Relaxed structures: Fm-3m RbBr(100) on P-421m AgYTe2(001)

2 cells of RbBr(100) on 1 of AgYTe2(001), with [010] along [100]; the film is strained by +3.9% and +3.9% in the plane and −0.7% along its normal. The learned potential PET-MAD placed the film on the substrate, for up to three pairs of terminations. DFT then relaxed up to 6 Å on each side of the interface, with the rest of the substrate held and the rest of the film rigid, and the same atoms of each slab alone.

The interface (10 Ag, 12 Br, 12 Rb, 20 Te and 10 Y atoms), relaxed in r2SCAN+rVV10:
64
Lattice="7.1244 0 0 0 7.1244 0 0 0 56" pbc="T T F"
Te 2.019 1.553 7.353
Te 5.11 5.587 7.351
Y 7.122 3.567 8.211
Ag 0.001 0.004 8.713
Ag 3.559 3.57 8.706
Y 3.564 0.001 9.516
Te 5.609 2.054 10.181
Te 1.514 5.077 10.182
Te 2.12 1.442 12.048
Te 5.004 5.682 12.048
Y 0 3.562 12.435
Ag 0 0 13.372
Ag 3.562 3.562 13.372
Y 3.562 0 14.31
Te 5.682 2.12 14.696
Te 1.442 5.004 14.696
Te 2.12 1.442 16.682
Te 5.004 5.682 16.682
Y 0 3.562 17.069
Ag 0 0 18.006
Ag 3.562 3.562 18.006
Y 3.562 0 18.943
Te 5.682 2.12 19.33
Te 1.442 5.004 19.33
Te 2.12 1.442 21.316
Te 5.004 5.682 21.316
Y 0 3.562 21.702
Ag 0 0 22.64
Ag 3.562 3.562 22.64
Y 3.562 0 23.577
Te 5.682 2.121 23.965
Te 1.441 5.004 23.965
Te 2.102 1.461 25.933
Te 5.017 5.672 25.939
Y 7.121 3.564 26.391
Ag 0.001 0.003 27.275
Ag 3.56 3.567 27.272
Y 3.553 0.007 28.083
Te 5.656 2.101 28.586
Te 1.46 5.028 28.587
Br 3.528 0.03 31.056
Rb 7.093 0.031 31.471
Rb 3.528 3.588 31.471
Br 7.079 3.605 31.917
Rb 3.491 0.046 34.943
Br 7.05 0.051 34.967
Br 3.49 3.61 34.967
Rb 7.047 3.612 35.101
Br 3.491 0.061 38.407
Rb 7.054 0.061 38.407
Rb 3.491 3.623 38.407
Br 7.054 3.623 38.407
Rb 3.491 0.061 41.81
Br 7.054 0.061 41.81
Br 3.491 3.623 41.81
Rb 7.054 3.623 41.81
Br 3.484 0.059 45.223
Rb 7.066 0.069 45.229
Rb 3.503 3.631 45.229
Br 7.046 3.621 45.223
Rb 3.492 0.06 48.617
Br 7.053 0.058 48.622
Br 3.491 3.62 48.622
Rb 7.054 3.622 48.617

The strained slab of Fm-3m RbBr(100) alone (12 Br and 12 Rb atoms), relaxed in r2SCAN+rVV10:
24
Lattice="7.1244 0 0 0 7.1244 0 0 0 30.24" pbc="T T F"
Br 3.487 0.069 6.606
Rb 7.051 0.068 6.607
Rb 3.488 3.63 6.607
Br 7.05 3.631 6.606
Rb 3.489 0.068 10.004
Br 7.051 0.068 10.007
Br 3.488 3.631 10.007
Rb 7.051 3.63 10.004
Br 3.488 0.068 13.419
Rb 7.051 0.068 13.419
Rb 3.488 3.63 13.419
Br 7.051 3.63 13.419
Rb 3.488 0.068 16.822
Br 7.051 0.068 16.822
Br 3.488 3.63 16.822
Rb 7.051 3.63 16.822
Br 3.481 0.065 20.235
Rb 7.063 0.075 20.241
Rb 3.5 3.638 20.241
Br 7.043 3.627 20.235
Rb 3.489 0.066 23.63
Br 7.05 0.065 23.634
Br 3.488 3.627 23.634
Rb 7.051 3.629 23.63
